Relaxed point defects in WSeS (P-3m1)

Each is one defect in a periodic cell, named by the atoms that it adds and removes. Nearby atoms may have rearranged, and its site needn't be the most stable one. Unless it was free, the lattice is the bulk crystal's, which may come from another functional.

Br in place of one S atom (BrS17Se18W18, charge -1, atomic moments summing to 1.7 μB), relaxed in r2SCAN+rVV10:
54
Lattice="9.7007 0 0 4.8503 8.401 0 0 0 12.8296" pbc="T T T"
S 1.616 0.931 1.568
S 4.845 0.933 1.562
S 8.072 0.93 1.563
S 3.224 3.732 1.556
S 6.46 3.732 1.561
S 9.694 3.738 1.57
S 4.843 6.537 1.562
S 8.076 6.533 1.559
S 11.313 6.532 1.563
W 3.229 1.87 3.09
W 6.459 1.861 3.092
W 9.685 1.86 3.091
W 4.834 4.663 3.087
W 8.072 4.668 3.09
W 11.312 4.661 3.093
W 6.46 7.461 3.091
W 9.687 7.462 3.09
W 12.927 7.469 3.091
Se 1.613 0.935 4.789
Se 4.843 0.931 4.792
Se 8.077 0.934 4.794
Se 3.227 3.733 4.791
Se 6.46 3.736 4.786
Se 9.692 3.732 4.79
Se 4.844 6.533 4.79
Se 8.076 6.534 4.791
Se 11.311 6.535 4.79
Se 3.243 1.866 8.021
Se 6.485 1.853 8.018
Se 4.864 4.67 8.046
Se 8.076 4.685 7.993
Se 11.337 4.663 8.02
Se 6.485 7.452 7.999
Se 9.709 7.468 8.019
Se 12.929 7.465 8.005
Se 9.725 1.878 8.125
W 1.702 0.844 9.732
W 4.862 0.942 9.726
W 8.051 0.868 9.726
W 3.246 3.727 9.732
W 6.509 3.728 9.727
W 9.672 3.86 9.721
W 8.072 6.52 9.722
W 11.339 6.527 9.726
W 4.856 6.573 9.73
S 4.867 4.671 11.238
S 9.704 7.461 11.241
S 3.262 1.86 11.255
S 6.468 1.854 11.253
S 8.06 4.697 11.288
S 11.337 4.677 11.254
S 6.485 7.423 11.292
S 12.925 7.443 11.279
Br 9.724 1.866 11.518

Br in place of one S atom (BrS17Se18W18, atomic moments summing to 0.8 μB), relaxed in r2SCAN+rVV10:
54
Lattice="9.7007 0 0 4.8503 8.401 0 0 0 12.8296" pbc="T T T"
S 1.62 0.931 1.561
S 4.849 0.933 1.556
S 8.078 0.931 1.56
S 3.231 3.733 1.553
S 6.465 3.732 1.555
S 9.698 3.738 1.562
S 4.847 6.535 1.555
S 8.081 6.533 1.554
S 11.316 6.532 1.556
W 3.23 1.867 3.084
W 6.463 1.86 3.085
W 9.693 1.861 3.084
W 4.842 4.662 3.08
W 8.076 4.664 3.084
W 11.316 4.662 3.085
W 6.461 7.46 3.083
W 9.694 7.462 3.082
W 12.928 7.465 3.085
Se 1.616 0.933 4.779
Se 4.847 0.931 4.781
Se 8.083 0.933 4.783
Se 3.233 3.734 4.781
Se 6.464 3.733 4.778
Se 9.698 3.732 4.78
Se 4.848 6.532 4.779
Se 8.082 6.533 4.779
Se 11.315 6.533 4.78
Se 3.234 1.86 8.031
Se 6.471 1.854 8.019
Se 8.089 4.674 8.023
Se 11.318 4.663 8.03
Se 6.479 7.471 8.027
Se 9.699 7.464 8.032
Se 12.923 7.457 8.009
Se 9.696 1.867 8.113
Se 4.865 4.672 8.06
W 1.676 0.909 9.743
W 4.858 0.939 9.733
W 8.031 0.866 9.725
W 3.231 3.725 9.736
W 6.505 3.716 9.735
W 9.711 3.809 9.74
W 8.087 6.532 9.73
W 11.333 6.53 9.736
W 4.846 6.575 9.736
S 4.862 4.669 11.241
S 6.459 1.85 11.265
S 3.259 1.864 11.269
S 8.077 4.692 11.272
S 11.338 4.679 11.272
S 6.487 7.448 11.272
S 12.919 7.444 11.287
S 9.702 7.463 11.254
Br 9.712 1.869 11.523

Br in place of one S atom (BrS37Se38W38, charge +1), relaxed in r2SCAN+rVV10:
114
Lattice="-11.3174 -8.401 0 -12.9342 5.6007 0 -6.4671 0 -12.8296" pbc="T T T"
S -16.168 -7.467 -11.274
S -24.252 -4.662 -11.263
S -21.017 -4.667 -11.272
S -17.784 -4.667 -11.274
S -14.551 -4.667 -11.274
S -25.87 -1.866 -11.273
S -22.634 -1.867 -11.274
S -19.401 -1.867 -11.274
S -16.168 -1.867 -11.273
S -12.934 -1.868 -11.272
S -9.701 -1.868 -11.273
S -24.252 0.933 -11.274
S -21.018 0.934 -11.275
S -17.786 0.934 -11.273
S -14.555 0.931 -11.263
S -11.313 0.931 -11.263
S -8.083 0.934 -11.273
S -19.402 3.735 -11.274
S -16.17 3.735 -11.272
W -17.784 -6.534 -9.746
W -14.552 -6.534 -9.745
W -25.872 -3.732 -9.742
W -22.631 -3.732 -9.742
W -19.4 -3.733 -9.745
W -16.168 -3.734 -9.745
W -12.934 -3.735 -9.746
W -24.252 -0.933 -9.746
W -21.017 -0.933 -9.746
W -17.784 -0.933 -9.745
W -14.551 -0.937 -9.742
W -11.317 -0.938 -9.742
W -8.084 -0.933 -9.745
W -22.635 1.866 -9.746
W -19.402 1.867 -9.746
W -16.172 1.869 -9.742
W -12.934 1.867 -9.739
W -9.697 1.869 -9.741
W -17.786 4.669 -9.745
Se -16.17 -7.469 -8.046
Se -21.018 -4.668 -8.045
Se -17.786 -4.67 -8.046
Se -14.553 -4.669 -8.047
Se -11.319 -4.67 -8.048
Se -25.871 -1.867 -8.046
Se -22.636 -1.867 -8.047
Se -19.403 -1.868 -8.048
Se -16.171 -1.87 -8.046
Se -12.936 -1.872 -8.045
Se -9.701 -1.871 -8.046
Se -21.02 0.931 -8.048
Se -17.789 0.931 -8.046
Se -14.555 0.93 -8.045
Se -11.318 0.93 -8.045
Se -8.083 0.931 -8.045
Se -19.403 3.731 -8.047
Se -16.172 3.733 -8.045
Se -12.936 3.734 -8.045
Se -14.545 -6.542 -4.779
Se -11.309 -6.537 -4.785
Se -22.622 -3.737 -4.781
Se -19.39 -3.727 -4.779
Se -16.171 -3.728 -4.779
Se -12.937 -3.738 -4.781
Se -9.702 -3.734 -4.785
Se -21.012 -0.927 -4.785
Se -17.781 -0.925 -4.784
Se -14.549 -0.931 -4.786
Se -11.319 -0.936 -4.784
Se -8.088 -0.929 -4.779
Se -4.838 -0.928 -4.779
Se -19.398 1.878 -4.78
Se -16.162 1.869 -4.785
Se -12.93 1.866 -4.786
Se -9.697 1.859 -4.779
Se -14.54 4.666 -4.784
Se -17.78 -6.533 -4.708
W -12.922 -7.473 -3.08
W -21.005 -4.674 -3.079
W -14.558 -4.674 -3.079
W -11.319 -4.673 -3.085
W -8.084 -4.663 -3.084
W -17.781 -4.622 -3.067
W -22.626 -1.869 -3.085
W -19.4 -1.858 -3.08
W -16.165 -1.859 -3.08
W -12.937 -1.871 -3.084
W -9.707 -1.874 -3.08
W -6.465 -1.856 -3.079
W -17.782 0.938 -3.083
W -14.549 0.933 -3.085
W -11.324 0.928 -3.08
W -8.124 0.908 -3.068
W -4.807 0.91 -3.068
W -16.158 3.729 -3.08
W -12.926 3.73 -3.083
S -11.305 -6.539 -1.555
S -22.627 -3.737 -1.555
S -12.935 -3.739 -1.556
S -9.706 -3.741 -1.554
S -6.466 -3.729 -1.555
S -21.016 -0.925 -1.554
S -17.782 -0.922 -1.552
S -14.547 -0.929 -1.554
S -11.325 -0.941 -1.552
S -16.161 1.863 -1.554
S -12.937 1.864 -1.553
S -14.538 4.661 -1.552
S -14.519 -6.538 -1.546
S -19.41 -3.709 -1.546
S -16.154 -3.709 -1.546
S -8.099 -0.957 -1.546
S -4.832 -0.956 -1.546
S -9.726 1.863 -1.546
Br -6.465 1.865 -1.321

Br in place of one S atom (BrS17Se18W18, atomic moments summing to 0.9 μB), loosely relaxed in HSE06:
54
Lattice="9.7007 0 0 4.8503 8.401 0 0 0 12.8296" pbc="T T T"
S 1.615 0.931 1.594
S 4.846 0.933 1.592
S 8.076 0.93 1.596
S 3.23 3.733 1.592
S 6.463 3.733 1.591
S 9.695 3.737 1.595
S 4.846 6.533 1.592
S 8.08 6.533 1.592
S 11.313 6.532 1.593
W 3.227 1.862 3.1
W 6.457 1.862 3.1
W 9.692 1.861 3.099
W 4.842 4.662 3.098
W 8.074 4.663 3.1
W 11.31 4.662 3.1
W 6.459 7.461 3.099
W 9.692 7.463 3.099
W 12.926 7.46 3.1
Se 1.614 0.934 4.772
Se 4.848 0.934 4.773
Se 8.083 0.934 4.773
Se 3.233 3.734 4.772
Se 6.464 3.734 4.773
Se 9.698 3.733 4.772
Se 4.849 6.533 4.773
Se 8.082 6.535 4.773
Se 11.315 6.535 4.773
Se 3.228 1.855 8.046
Se 6.475 1.866 8.041
Se 8.077 4.686 8.031
Se 11.323 4.666 8.026
Se 12.929 7.439 8.008
Se 6.47 7.478 8.046
Se 9.707 7.465 8.039
Se 9.68 1.877 8.138
Se 4.859 4.665 8.055
W 8.045 0.818 9.716
W 1.664 0.911 9.742
W 4.863 0.937 9.714
W 3.237 3.731 9.718
W 6.49 3.749 9.718
W 9.725 3.844 9.719
W 4.849 6.549 9.72
W 8.093 6.543 9.713
W 11.344 6.523 9.717
S 3.266 1.864 11.226
S 6.467 1.855 11.206
S 4.858 4.666 11.216
S 8.076 4.703 11.229
S 11.345 4.679 11.243
S 6.481 7.441 11.233
S 9.715 7.464 11.213
S 12.929 7.417 11.264
Br 9.716 1.868 11.476

Br in place of one S atom (BrS17Se18W18, charge -1), loosely relaxed in HSE06:
54
Lattice="9.7007 0 0 4.8503 8.401 0 0 0 12.8296" pbc="T T T"
S 1.612 0.935 1.608
S 4.843 0.936 1.602
S 8.072 0.929 1.614
S 3.23 3.735 1.6
S 6.466 3.735 1.601
S 9.701 3.747 1.617
S 4.844 6.537 1.604
S 8.078 6.538 1.602
S 11.317 6.535 1.604
W 3.223 1.868 3.113
W 6.459 1.867 3.114
W 9.69 1.868 3.115
W 4.844 4.663 3.109
W 8.075 4.668 3.114
W 11.316 4.668 3.118
W 6.459 7.465 3.114
W 9.693 7.463 3.11
W 12.925 7.464 3.119
Se 1.61 0.936 4.79
Se 4.845 0.934 4.786
Se 8.08 0.939 4.792
Se 3.234 3.736 4.788
Se 6.465 3.736 4.789
Se 9.696 3.738 4.791
Se 4.847 6.533 4.787
Se 8.082 6.538 4.787
Se 11.313 6.537 4.792
Se 3.264 1.878 7.962
Se 4.843 4.676 8.036
Se 6.476 7.426 7.97
Se 9.705 7.466 8.03
Se 6.488 1.864 8.051
Se 9.673 1.878 8.069
Se 8.104 4.644 8.051
Se 11.299 4.673 8.062
Se 12.928 7.494 8.065
W 1.669 0.914 9.558
W 4.824 0.945 9.692
W 3.238 3.71 9.696
W 6.457 3.744 9.715
W 8.078 6.545 9.684
W 4.871 6.556 9.7
W 11.311 6.558 9.731
W 8.078 0.972 9.768
W 9.683 3.725 9.767
S 3.17 1.847 11.194
S 6.393 1.882 11.221
S 4.83 4.677 11.205
S 8.041 4.714 11.228
S 11.335 4.672 11.219
S 6.468 7.532 11.175
S 9.671 7.482 11.21
S 12.937 7.461 11.224
Br 9.413 2.036 11.727

One interstitial Li atom (LiS38Se38W38, charge +1), relaxed in r2SCAN+rVV10:
115
Lattice="-11.3174 -8.401 0 -12.9342 5.6007 0 -6.4671 0 -12.8296" pbc="T T T"
Li -17.779 -8.397 -12.827
S -24.258 -4.666 -11.255
S -21.025 -4.663 -11.253
S -14.55 -4.663 -11.253
S -25.867 -1.866 -11.253
S -22.639 -1.868 -11.256
S -19.405 -1.87 -11.256
S -16.17 -1.87 -11.255
S -12.936 -1.865 -11.255
S -24.253 0.934 -11.255
S -21.024 0.928 -11.254
S -17.786 0.927 -11.254
S -14.558 0.933 -11.255
S -11.328 0.935 -11.253
S -16.159 -7.46 -11.23
S -17.788 -4.667 -11.249
S -9.705 -1.867 -11.248
S -8.099 0.941 -11.23
S -19.404 3.72 -11.231
S -16.171 3.733 -11.249
W -17.787 -6.526 -9.706
W -14.539 -6.526 -9.72
W -25.872 -3.733 -9.723
W -22.641 -3.733 -9.727
W -19.406 -3.734 -9.724
W -16.169 -3.734 -9.723
W -12.934 -3.732 -9.726
W -24.252 -0.933 -9.727
W -21.022 -0.937 -9.727
W -17.787 -0.938 -9.727
W -14.554 -0.934 -9.728
W -11.321 -0.932 -9.724
W -8.094 -0.938 -9.707
W -22.637 1.865 -9.723
W -19.405 1.85 -9.721
W -16.173 1.865 -9.724
W -12.942 1.868 -9.727
W -9.718 1.874 -9.72
W -17.78 4.663 -9.706
Se -16.166 -7.466 -8.02
Se -21.027 -4.666 -8.025
Se -17.79 -4.662 -8.02
Se -14.552 -4.665 -8.024
Se -11.323 -4.67 -8.027
Se -25.868 -1.868 -8.024
Se -22.64 -1.87 -8.027
Se -19.407 -1.869 -8.027
Se -16.172 -1.869 -8.028
Se -12.941 -1.868 -8.028
Se -9.713 -1.873 -8.02
Se -21.025 0.925 -8.024
Se -17.788 0.925 -8.024
Se -14.557 0.929 -8.028
Se -11.329 0.932 -8.025
Se -8.096 0.935 -8.021
Se -19.407 3.723 -8.02
Se -16.166 3.727 -8.02
Se -12.939 3.731 -8.027
Se -17.781 -6.532 -4.803
Se -14.554 -6.528 -4.81
Se -11.314 -6.524 -4.809
Se -22.624 -3.736 -4.809
Se -19.391 -3.733 -4.805
Se -16.164 -3.73 -4.802
Se -12.932 -3.725 -4.805
Se -9.695 -3.726 -4.806
Se -21.008 -0.928 -4.809
Se -17.78 -0.933 -4.802
Se -14.549 -0.932 -4.802
Se -11.314 -0.932 -4.802
Se -8.08 -0.931 -4.802
Se -4.853 -0.933 -4.806
Se -19.398 1.869 -4.803
Se -16.168 1.864 -4.806
Se -12.931 1.861 -4.81
Se -9.693 1.865 -4.805
Se -14.555 4.665 -4.81
W -12.94 -7.464 -3.124
W -21.002 -4.675 -3.11
W -17.779 -4.669 -3.103
W -14.548 -4.666 -3.106
W -11.316 -4.651 -3.109
W -8.084 -4.666 -3.106
W -22.626 -1.863 -3.123
W -19.399 -1.869 -3.106
W -16.166 -1.867 -3.102
W -12.933 -1.863 -3.103
W -9.698 -1.864 -3.103
W -6.468 -1.868 -3.103
W -17.786 0.931 -3.103
W -14.551 0.934 -3.106
W -11.314 0.934 -3.106
W -8.08 0.932 -3.103
W -4.849 0.932 -3.107
W -16.181 3.725 -3.11
W -12.933 3.725 -3.124
S -14.549 -6.534 -1.581
S -11.316 -6.52 -1.599
S -22.621 -3.742 -1.6
S -19.393 -3.736 -1.576
S -16.163 -3.734 -1.575
S -12.934 -3.728 -1.576
S -9.697 -3.728 -1.576
S -6.468 -3.735 -1.575
S -21.016 -0.934 -1.581
S -17.784 -0.936 -1.575
S -14.55 -0.931 -1.574
S -11.315 -0.931 -1.574
S -8.082 -0.933 -1.573
S -4.854 -0.935 -1.576
S -16.171 1.862 -1.577
S -12.933 1.866 -1.581
S -9.695 1.863 -1.576
S -6.463 1.865 -1.575
S -14.561 4.659 -1.599

One interstitial Ag atom (AgS18Se18W18, charge +1), relaxed in r2SCAN+rVV10:
55
Lattice="9.7007 0 0 4.8503 8.401 0 0 0 12.8296" pbc="T T T"
Ag 9.691 0 0.001
S 4.848 0.938 1.647
S 3.236 3.73 1.647
S 6.461 3.73 1.647
S 9.698 3.726 1.643
S 8.076 6.535 1.643
S 11.32 6.535 1.642
S 1.632 0.943 1.696
S 8.057 0.948 1.698
S 4.849 6.501 1.697
W 3.246 1.871 3.188
W 6.439 1.872 3.192
W 9.692 1.873 3.201
W 4.843 4.637 3.192
W 8.077 4.661 3.169
W 11.312 4.66 3.168
W 6.47 7.454 3.2
W 9.694 7.463 3.167
W 12.917 7.455 3.199
Se 1.622 0.935 4.88
Se 4.846 0.925 4.878
Se 8.072 0.935 4.882
Se 3.225 3.732 4.879
Se 6.472 3.736 4.881
Se 9.699 3.743 4.87
Se 4.847 6.521 4.882
Se 8.092 6.527 4.87
Se 11.304 6.526 4.869
Se 9.707 1.878 7.944
Se 8.081 4.664 7.946
Se 11.328 4.667 7.948
Se 6.481 7.465 7.944
Se 9.706 7.475 7.948
Se 12.93 7.464 7.946
Se 3.249 1.874 7.958
Se 6.461 1.873 7.957
Se 4.854 4.656 7.956
W 1.636 0.945 9.627
W 8.083 0.946 9.625
W 9.71 3.762 9.635
W 4.861 6.526 9.625
W 8.112 6.528 9.636
W 11.307 6.528 9.638
W 4.86 0.936 9.659
W 3.241 3.74 9.658
W 6.476 3.738 9.657
S 9.705 1.898 11.129
S 6.495 7.453 11.13
S 12.921 7.455 11.128
S 3.233 1.864 11.184
S 6.478 1.864 11.183
S 4.856 4.674 11.182
S 8.092 4.669 11.179
S 11.317 4.67 11.179
S 9.704 7.461 11.179

One interstitial Ag atom (AgS18Se18W18, charge -1), loosely relaxed in r2SCAN+rVV10:
55
Lattice="9.7007 0 0 4.8503 8.401 0 0 0 12.8296" pbc="T T T"
S 1.615 0.932 1.417
S 4.845 0.912 1.396
S 8.079 0.93 1.413
S 3.213 3.739 1.403
S 6.468 3.734 1.403
S 9.689 3.734 1.435
S 4.845 6.531 1.408
S 8.083 6.523 1.44
S 11.29 6.518 1.44
W 3.253 1.876 2.913
W 6.437 1.868 2.906
W 9.693 1.862 2.947
W 4.838 4.644 2.907
W 6.459 7.46 2.944
W 12.919 7.454 2.939
W 11.305 4.643 2.965
W 8.07 4.653 2.966
W 9.681 7.474 2.966
Se 4.846 0.946 4.649
Se 8.04 0.939 4.615
Se 1.651 0.951 4.617
Se 3.242 3.726 4.647
Se 6.442 3.721 4.637
Se 4.838 6.496 4.612
Se 9.689 3.72 4.668
Se 8.069 6.529 4.667
Se 11.306 6.527 4.662
Ag 9.693 0.001 6.413
Se 3.247 1.871 8.163
Se 6.484 1.869 8.159
Se 9.716 1.902 8.215
Se 4.864 4.678 8.158
Se 8.111 4.677 8.188
Se 11.311 4.672 8.18
Se 12.901 7.445 8.211
Se 6.512 7.46 8.208
Se 9.707 7.451 8.177
W 1.635 0.944 9.887
W 4.873 0.924 9.86
W 8.094 0.938 9.882
W 6.484 3.745 9.86
W 3.248 3.754 9.861
W 9.715 3.754 9.92
W 4.861 6.536 9.879
W 8.115 6.53 9.919
W 11.3 6.522 9.914
S 3.263 1.879 11.385
S 6.47 1.875 11.386
S 9.709 1.867 11.418
S 4.864 4.664 11.391
S 8.085 4.665 11.422
S 11.341 4.659 11.424
S 6.474 7.469 11.412
S 9.707 7.486 11.43
S 12.938 7.466 11.409

One interstitial Ag atom (AgS18Se18W18, atomic moments summing to 0.8 μB), relaxed in r2SCAN+rVV10:
55
Lattice="9.7007 0 0 4.8503 8.401 0 0 0 12.8296" pbc="T T T"
Ag 9.694 0 -0.001
S 4.85 0.938 1.648
S 9.696 3.721 1.648
S 1.631 0.939 1.699
S 8.061 0.94 1.701
S 3.241 3.726 1.652
S 6.451 3.724 1.656
S 4.846 6.509 1.693
S 8.073 6.53 1.651
S 11.315 6.531 1.652
W 3.248 1.868 3.196
W 6.442 1.864 3.2
W 9.693 1.869 3.207
W 11.314 4.648 3.172
W 4.84 4.651 3.201
W 8.073 4.653 3.174
W 6.465 7.455 3.206
W 9.687 7.469 3.173
W 12.92 7.452 3.207
Se 1.618 0.933 4.895
Se 4.846 0.924 4.888
Se 8.077 0.929 4.897
Se 3.23 3.73 4.889
Se 6.465 3.733 4.888
Se 9.696 3.74 4.876
Se 4.847 6.53 4.9
Se 8.091 6.519 4.878
Se 11.295 6.518 4.875
Se 6.462 1.881 7.949
Se 9.706 1.869 7.926
Se 8.088 4.667 7.939
Se 11.323 4.669 7.937
Se 6.476 7.471 7.93
Se 9.706 7.475 7.938
Se 12.935 7.467 7.931
Se 3.258 1.882 7.951
Se 4.857 4.659 7.95
W 1.633 0.947 9.62
W 8.088 0.945 9.62
W 9.713 3.748 9.625
W 4.86 6.53 9.62
W 8.11 6.536 9.627
W 11.304 6.531 9.629
W 4.866 0.93 9.653
W 6.48 3.747 9.652
W 3.24 3.751 9.654
S 9.708 1.89 11.133
S 6.491 7.461 11.127
S 12.921 7.46 11.125
S 3.239 1.869 11.174
S 6.48 1.869 11.175
S 4.858 4.678 11.178
S 8.102 4.675 11.171
S 11.312 4.673 11.175
S 9.703 7.462 11.178

One interstitial Ag atom (AgS18Se18W18, charge +1), relaxed in HSE06:
55
Lattice="9.7007 0 0 4.8503 8.401 0 0 0 12.8296" pbc="T T T"
Ag 9.692 0 0
S 1.629 0.942 1.726
S 4.847 0.938 1.681
S 8.057 0.946 1.728
S 3.235 3.73 1.681
S 6.459 3.73 1.682
S 9.696 3.726 1.679
S 4.847 6.504 1.727
S 8.074 6.535 1.678
S 11.318 6.535 1.678
W 3.241 1.869 3.198
W 6.44 1.871 3.202
W 9.69 1.872 3.213
W 4.841 4.64 3.202
W 8.075 4.661 3.184
W 11.31 4.659 3.182
W 6.467 7.454 3.212
W 9.691 7.463 3.182
W 12.915 7.455 3.212
Se 1.623 0.937 4.871
Se 4.846 0.926 4.869
Se 8.072 0.936 4.873
Se 3.225 3.734 4.869
Se 6.472 3.737 4.872
Se 9.699 3.744 4.862
Se 4.847 6.522 4.874
Se 8.092 6.528 4.861
Se 11.304 6.527 4.86
Se 3.249 1.873 7.966
Se 6.461 1.872 7.965
Se 9.707 1.878 7.952
Se 4.854 4.655 7.964
Se 8.081 4.663 7.955
Se 11.328 4.666 7.957
Se 6.482 7.464 7.953
Se 9.706 7.473 7.957
Se 12.93 7.463 7.955
W 1.638 0.945 9.615
W 4.862 0.937 9.644
W 8.086 0.946 9.613
W 3.244 3.74 9.644
W 6.478 3.739 9.642
W 9.712 3.76 9.624
W 4.863 6.528 9.613
W 8.112 6.53 9.625
W 11.312 6.53 9.627
S 3.236 1.865 11.148
S 6.479 1.865 11.148
S 9.707 1.896 11.099
S 4.858 4.674 11.148
S 8.094 4.67 11.145
S 11.318 4.67 11.145
S 6.495 7.455 11.1
S 9.706 7.462 11.145
S 12.924 7.457 11.098

One interstitial Ag atom (AgS18Se18W18, atomic moments summing to 0.8 μB), relaxed in HSE06:
55
Lattice="9.7007 0 0 4.8503 8.401 0 0 0 12.8296" pbc="T T T"
Ag 9.695 0 -0.001
S 1.628 0.937 1.732
S 4.848 0.937 1.685
S 8.061 0.937 1.733
S 3.239 3.726 1.688
S 6.449 3.723 1.692
S 9.693 3.72 1.686
S 4.843 6.511 1.725
S 8.07 6.529 1.689
S 11.311 6.529 1.691
W 3.244 1.866 3.208
W 6.442 1.863 3.212
W 9.69 1.867 3.221
W 11.311 4.646 3.19
W 4.838 4.653 3.213
W 8.071 4.651 3.192
W 6.462 7.454 3.221
W 9.683 7.469 3.191
W 12.917 7.451 3.221
Se 1.617 0.933 4.889
Se 4.846 0.926 4.882
Se 8.077 0.928 4.89
Se 3.231 3.731 4.881
Se 6.464 3.733 4.881
Se 9.695 3.74 4.87
Se 4.846 6.531 4.893
Se 8.089 6.519 4.871
Se 11.294 6.518 4.869
Se 9.707 1.869 7.933
Se 8.089 4.667 7.946
Se 11.322 4.668 7.944
Se 6.476 7.471 7.937
Se 9.706 7.474 7.944
Se 12.935 7.466 7.938
Se 3.259 1.882 7.958
Se 6.464 1.88 7.955
Se 4.858 4.66 7.956
W 1.636 0.949 9.605
W 4.87 0.931 9.636
W 8.091 0.946 9.605
W 6.482 3.748 9.635
W 9.715 3.747 9.614
W 3.242 3.754 9.637
W 4.863 6.533 9.605
W 8.11 6.537 9.615
W 11.308 6.533 9.617
S 3.242 1.87 11.136
S 6.483 1.87 11.137
S 9.71 1.888 11.101
S 4.86 4.68 11.14
S 8.104 4.676 11.135
S 11.314 4.674 11.138
S 6.491 7.463 11.095
S 9.705 7.462 11.142
S 12.924 7.462 11.093

One interstitial Ag atom (AgS18Se18W18, charge -1), relaxed in HSE06:
55
Lattice="9.7007 0 0 4.8503 8.401 0 0 0 12.8296" pbc="T T T"
S 1.613 0.932 1.445
S 4.844 0.912 1.425
S 8.076 0.93 1.44
S 3.211 3.738 1.431
S 6.464 3.733 1.432
S 4.842 6.531 1.435
S 9.687 3.733 1.463
S 8.08 6.523 1.467
S 11.286 6.517 1.468
W 3.25 1.874 2.92
W 6.436 1.867 2.914
W 4.836 4.645 2.913
W 12.915 7.453 2.943
W 9.689 1.861 2.953
W 11.302 4.641 2.97
W 8.066 4.652 2.97
W 6.455 7.459 2.95
W 9.676 7.473 2.971
Se 1.647 0.95 4.603
Se 4.846 0.948 4.631
Se 8.042 0.937 4.6
Se 3.243 3.726 4.628
Se 6.44 3.721 4.618
Se 9.688 3.721 4.646
Se 4.836 6.501 4.597
Se 8.068 6.53 4.645
Se 11.305 6.528 4.641
Ag 9.694 0.001 6.413
Se 3.248 1.87 8.185
Se 6.485 1.868 8.181
Se 9.717 1.898 8.23
Se 4.865 4.677 8.18
Se 8.113 4.677 8.208
Se 11.31 4.672 8.199
Se 9.707 7.45 8.195
Se 12.906 7.447 8.224
Se 6.51 7.462 8.224
W 1.638 0.945 9.882
W 4.877 0.925 9.855
W 8.098 0.939 9.876
W 6.487 3.746 9.856
W 3.251 3.757 9.856
W 9.718 3.754 9.913
W 4.864 6.537 9.873
W 8.116 6.532 9.911
W 11.303 6.523 9.907
S 3.267 1.88 11.358
S 6.473 1.875 11.359
S 9.711 1.867 11.391
S 4.867 4.665 11.363
S 8.089 4.666 11.394
S 11.342 4.659 11.395
S 6.477 7.469 11.386
S 9.708 7.486 11.401
S 12.94 7.466 11.381

One interstitial F atom (FS18Se18W18, charge -1), relaxed in r2SCAN+rVV10:
55
Lattice="9.7007 0 0 4.8503 8.401 0 0 0 12.8296" pbc="T T T"
S 1.613 0.928 1.489
S 4.853 0.915 1.477
S 8.094 0.928 1.489
S 3.222 3.742 1.478
S 6.485 3.743 1.478
S 9.703 3.731 1.504
S 4.854 6.542 1.49
S 8.086 6.533 1.503
S 11.318 6.531 1.503
W 3.238 1.865 2.993
W 6.462 1.867 2.991
W 9.7 1.856 3.029
W 4.851 4.657 2.993
W 8.086 4.663 3.028
W 11.313 4.662 3.027
W 6.463 7.465 3.029
W 9.698 7.46 3.027
W 12.934 7.463 3.027
Se 1.652 0.95 4.703
Se 4.855 0.943 4.704
Se 8.058 0.946 4.701
Se 3.246 3.728 4.704
Se 6.46 3.727 4.703
Se 9.704 3.727 4.729
Se 4.853 6.502 4.703
Se 8.084 6.535 4.729
Se 11.322 6.533 4.728
F 9.691 0.002 6.422
Se 3.232 1.865 8.098
Se 6.47 1.863 8.097
Se 9.701 1.896 8.123
Se 4.849 4.671 8.097
Se 8.093 4.67 8.121
Se 11.306 4.67 8.123
Se 12.901 7.447 8.123
Se 6.495 7.452 8.124
Se 9.699 7.455 8.122
W 1.619 0.935 9.798
W 4.855 0.938 9.798
W 8.091 0.932 9.796
W 3.24 3.736 9.798
W 6.467 3.735 9.797
W 9.702 3.742 9.833
W 4.853 6.542 9.796
W 8.091 6.531 9.833
W 11.315 6.533 9.834
S 3.236 1.866 11.322
S 6.468 1.865 11.322
S 9.7 1.856 11.336
S 4.851 4.667 11.322
S 8.067 4.656 11.347
S 11.332 4.655 11.348
S 6.459 7.47 11.336
S 9.699 7.483 11.348
S 12.941 7.469 11.337

One interstitial F atom (FS18Se18W18, charge +1), loosely relaxed in r2SCAN+rVV10:
55
Lattice="9.7007 0 0 4.8503 8.401 0 0 0 12.8296" pbc="T T T"
S 8.082 0.939 1.637
S 6.463 3.734 1.636
S 9.702 3.734 1.636
S 4.851 6.536 1.636
S 8.082 6.542 1.636
S 11.314 6.536 1.637
S 1.6 0.928 1.667
S 4.865 0.927 1.668
S 3.233 3.752 1.668
W 3.228 1.864 3.177
W 6.467 1.866 3.172
W 9.689 1.865 3.171
W 4.849 4.669 3.17
W 8.078 4.667 3.157
W 11.308 4.67 3.17
W 6.459 7.461 3.171
W 9.697 7.461 3.172
W 12.929 7.465 3.16
Se 1.612 0.934 4.865
Se 4.851 0.934 4.866
Se 8.082 0.929 4.86
Se 3.233 3.739 4.864
Se 6.47 3.739 4.857
Se 9.694 3.738 4.857
Se 4.845 6.538 4.86
Se 8.082 6.531 4.858
Se 11.321 6.538 4.86
Se 3.236 1.866 8.019
Se 6.49 1.876 7.993
Se 9.68 1.873 7.993
Se 4.873 4.679 7.992
Se 8.087 4.668 8.024
Se 11.294 4.68 7.989
Se 6.463 7.443 7.992
Se 9.702 7.438 7.99
Se 12.93 7.462 8.028
W 1.554 0.895 9.677
W 4.926 0.887 9.676
W 8.089 0.952 9.714
W 6.467 3.733 9.711
W 9.714 3.729 9.71
W 3.233 3.823 9.676
W 4.869 6.527 9.713
W 8.087 6.547 9.71
W 11.304 6.525 9.712
S 3.239 1.869 10.924
S 6.474 1.863 11.24
S 9.694 1.861 11.241
S 4.854 4.671 11.242
S 8.088 4.667 11.233
S 11.309 4.671 11.248
S 6.461 7.459 11.242
S 9.703 7.453 11.247
S 12.93 7.46 11.234
F 3.243 1.865 12.526
